Relaxed crystal structures

CuW6N9 (P-62m), relaxed in r2SCAN:
{"group": "P-62m", "cell": {"a": 5.004, "c": 8.861}, "sites": [["Cu", "1a", 0, 0, 0], ["W", "6i", 0.3367, 0, 0.3379], ["N", "2e", 0, 0, 0.2048], ["N", "4h", "1/3", "2/3", 0.2086], ["N", "1b", 0, 0, 0.5], ["N", "2d", "1/3", "2/3", 0.5]]}

W4Si8N16F (P-6m2), relaxed in r2SCAN:
{"group": "P-6m2", "cell": {"a": 5.825, "c": 10.497}, "sites": [["F", "1a", 0, 0, 0], ["W", "1f", "2/3", "1/3", 0.5], ["W", "3k", 0.1635, 0.8365, 0.5], ["Si", "2g", 0, 0, 0.1796], ["Si", "6n", 0.5003, 0.4997, 0.2193], ["N", "2g", 0, 0, 0.3793], ["N", "6n", 0.5, 0.5, 0.3843], ["N", "2h", "1/3", "2/3", 0.1732], ["N", "6n", 0.8286, 0.1714, 0.1734]]}

CsHfW2Si6N12 (P-62m), relaxed in r2SCAN:
{"group": "P-62m", "cell": {"a": 5.08, "c": 12.761}, "sites": [["Cs", "1a", 0, 0, 0], ["Hf", "1b", 0, 0, 0.5], ["W", "2d", "1/3", "2/3", 0.5], ["Si", "6i", 0.3342, 0, 0.2682], ["N", "6i", 0.3449, 0, 0.4007], ["N", "6i", 0.6678, 0, 0.2234]]}

CsTi3W4Si14N28 (P-6), relaxed in r2SCAN:
{"group": "P-6", "cell": {"a": 7.691, "c": 12.94}, "sites": [["Cs", "1a", 0, 0, 0], ["W", "1b", 0, 0, 0.5], ["Ti", "3k", 0.2851, 0.8586, 0.5], ["W", "3k", 0.7217, 0.1503, 0.5], ["Si", "2h", "1/3", "2/3", 0.2756], ["Si", "6l", 0.1919, 0.2393, 0.2734], ["Si", "6l", 0.4774, 0.0947, 0.2715], ["N", "2h", "1/3", "2/3", 0.4076], ["N", "6l", 0.1946, 0.2371, 0.4057], ["N", "6l", 0.4817, 0.0946, 0.4049], ["N", "2i", "2/3", "1/3", 0.231], ["N", "6l", 0.8095, 0.7626, 0.2319], ["N", "6l", 0.5242, 0.9043, 0.2317]]}

CsTi3W6Si18N36 (P-6m2), relaxed in r2SCAN:
{"group": "P-6m2", "cell": {"a": 8.719, "c": 12.991}, "sites": [["Cs", "1a", 0, 0, 0], ["Ti", "1b", 0, 0, 0.5], ["Ti", "1d", "1/3", "2/3", 0.5], ["Ti", "1f", "2/3", "1/3", 0.5], ["W", "6m", 0.3336, 0.0001, 0.5], ["Si", "6n", 0.1116, 0.8884, 0.2742], ["Si", "6n", 0.4446, 0.5554, 0.2728], ["Si", "6n", 0.7777, 0.2223, 0.2727], ["N", "6n", 0.1127, 0.8873, 0.406], ["N", "6n", 0.4462, 0.5538, 0.4056], ["N", "6n", 0.7797, 0.2203, 0.4054], ["N", "6n", 0.8895, 0.1105, 0.2324], ["N", "6n", 0.5557, 0.4443, 0.2331], ["N", "6n", 0.2222, 0.7778, 0.2332]]}

CsNb5W4Si18N36 (P-6), relaxed in r2SCAN:
{"group": "P-6", "cell": {"a": 8.778, "c": 13.042}, "sites": [["Cs", "1a", 0, 0, 0], ["Nb", "1b", 0, 0, 0.5], ["W", "1d", "1/3", "2/3", 0.5], ["Nb", "1f", "2/3", "1/3", 0.5], ["W", "3k", 0.3327, -0.0023, 0.5], ["Nb", "3k", 0.6649, -0.0029, 0.5], ["Si", "6l", 0.1116, 0.8886, 0.2726], ["Si", "6l", 0.4444, 0.5558, 0.2711], ["Si", "6l", 0.7783, 0.2226, 0.272], ["N", "6l", 0.1152, 0.8908, 0.4039], ["N", "6l", 0.4462, 0.56, 0.4037], ["N", "6l", 0.7838, 0.225, 0.4039], ["N", "6l", 0.8892, 0.1104, 0.2315], ["N", "6l", 0.5549, 0.444, 0.2334], ["N", "6l", 0.2219, 0.7777, 0.2321]]}

CsTa5W4Si18N36 (P-6), relaxed in PBEsol:
{"group": "P-6", "cell": {"a": 8.771, "c": 12.932}, "sites": [["Cs", "1c", "1/3", "2/3", 0], ["Ta", "1b", 0, 0, 0.5], ["W", "1d", "1/3", "2/3", 0.5], ["Ta", "1f", "2/3", "1/3", 0.5], ["W", "3k", 0.3327, -0.0018, 0.5], ["Ta", "3k", 0.6652, -0.0023, 0.5], ["Si", "6l", 0.1109, 0.8892, 0.2696], ["Si", "6l", 0.4447, 0.5553, 0.2709], ["Si", "6l", 0.7782, 0.2222, 0.2704], ["N", "6l", 0.1142, 0.8899, 0.4033], ["N", "6l", 0.4455, 0.5589, 0.404], ["N", "6l", 0.7817, 0.224, 0.404], ["N", "6l", 0.8888, 0.111, 0.2295], ["N", "6l", 0.555, 0.4444, 0.2307], ["N", "6l", 0.2227, 0.7772, 0.2285]]}

CsNb5W4Si18N36 (P-6), relaxed in PBEsol:
{"group": "P-6", "cell": {"a": 8.771, "c": 12.926}, "sites": [["Cs", "1c", "1/3", "2/3", 0], ["Nb", "1b", 0, 0, 0.5], ["W", "1d", "1/3", "2/3", 0.5], ["Nb", "1f", "2/3", "1/3", 0.5], ["W", "3k", 0.3323, -0.0018, 0.5], ["Nb", "3k", 0.6657, -0.002, 0.5], ["Si", "6l", 0.1109, 0.8892, 0.2695], ["Si", "6l", 0.4447, 0.5553, 0.2709], ["Si", "6l", 0.7784, 0.2222, 0.2704], ["N", "6l", 0.1156, 0.8907, 0.4032], ["N", "6l", 0.4462, 0.5603, 0.4042], ["N", "6l", 0.7834, 0.225, 0.404], ["N", "6l", 0.8887, 0.1109, 0.2293], ["N", "6l", 0.5549, 0.4443, 0.2307], ["N", "6l", 0.2227, 0.7771, 0.2283]]}

CsNb5W4Si18N36 (Amm2), relaxed in r2SCAN:
{"group": "Amm2", "cell": {"a": 13.031, "b": 8.771, "c": 15.208}, "sites": [["Cs", "2a", 0, 0, 0.0009], ["Nb", "2b", 0.5, 0, -0.0026], ["Nb", "4e", 0.5, 0.336, -0.0018], ["Nb", "4e", 0.5, 0.1687, 0.1695], ["W", "2b", 0.5, 0, 0.6684], ["W", "2b", 0.5, 0, 0.3342], ["W", "4e", 0.5, 0.3334, 0.3329], ["Si", "4c", 0.2738, 0, 0.1113], ["Si", "4c", 0.27, 0, 0.4443], ["Si", "4c", 0.2706, 0, 0.7777], ["Si", "8f", 0.2718, 0.3341, 0.1111], ["Si", "8f", 0.2722, 0.3325, 0.444], ["Si", "8f", 0.2708, 0.3334, 0.7781], ["N", "4c", 0.4044, 0, 0.1103], ["N", "4c", 0.4024, 0, 0.4422], ["N", "4c", 0.4039, 0, 0.7783], ["N", "8f", 0.4038, 0.3361, 0.112], ["N", "8f", 0.4036, 0.3332, 0.4422], ["N", "8f", 0.4034, 0.3336, 0.7804], ["N", "4c", 0.2308, 0, 0.8891], ["N", "4c", 0.233, 0, 0.222], ["N", "4c", 0.2318, 0, 0.5554], ["N", "8f", 0.2306, 0.333, 0.8889], ["N", "8f", 0.2328, 0.3333, 0.2224], ["N", "8f", 0.2322, 0.3336, 0.5552]]}

CsNb5W4Si18N36 (Cm), relaxed in r2SCAN:
{"group": "Cm", "cell": {"a": 15.208, "b": 8.771, "c": 13.163, "beta": 97.19}, "sites": [["Cs", "2a", 0.0541, 0, -0.0015], ["Nb", "2a", -0.0027, 0, 0.4998], ["Nb", "4b", -0.0018, 0.3359, 0.5], ["Nb", "4b", 0.1696, 0.1688, 0.5004], ["W", "2a", 0.6686, 0, 0.5002], ["W", "2a", 0.3343, 0, 0.5001], ["W", "4b", 0.3329, 0.3335, 0.4998], ["Si", "2a", 0.1358, 0, 0.7258], ["Si", "2a", 0.4692, 0, 0.7295], ["Si", "2a", 0.8026, 0, 0.7289], ["Si", "4b", 0.1358, 0.3341, 0.7279], ["Si", "4b", 0.4686, 0.3325, 0.7272], ["Si", "4b", 0.803, 0.3333, 0.7288], ["Si", "2a", 0.0867, 0, 0.2757], ["Si", "2a", 0.4194, 0, 0.2706], ["Si", "2a", 0.7531, 0, 0.2708], ["Si", "4b", 0.0865, 0.3341, 0.2728], ["Si", "4b", 0.4192, 0.333, 0.2715], ["Si", "4b", 0.7536, 0.3331, 0.2715], ["N", "2a", 0.1206, 0, 0.5956], ["N", "2a", 0.4528, 0, 0.5974], ["N", "2a", 0.7889, 0, 0.5959], ["N", "4b", 0.1224, 0.3361, 0.5962], ["N", "4b", 0.4526, 0.3333, 0.5961], ["N", "4b", 0.791, 0.3335, 0.5964], ["N", "2a", 0.1003, 0, 0.4054], ["N", "2a", 0.4318, 0, 0.4028], ["N", "2a", 0.7677, 0, 0.4039], ["N", "4b", 0.1017, 0.3361, 0.4043], ["N", "4b", 0.4319, 0.3331, 0.4032], ["N", "4b", 0.7698, 0.3338, 0.4037], ["N", "2a", 0.9183, 0, 0.7685], ["N", "2a", 0.251, 0, 0.7664], ["N", "2a", 0.5844, 0, 0.7678], ["N", "4b", 0.9181, 0.333, 0.7688], ["N", "4b", 0.2513, 0.3334, 0.7667], ["N", "4b", 0.5842, 0.3336, 0.7673], ["N", "2a", 0.8598, 0, 0.2318], ["N", "2a", 0.1928, 0, 0.2329], ["N", "2a", 0.5265, 0, 0.2328], ["N", "4b", 0.8597, 0.3333, 0.2313], ["N", "4b", 0.1934, 0.3331, 0.2333], ["N", "4b", 0.5268, 0.3338, 0.2331]]}
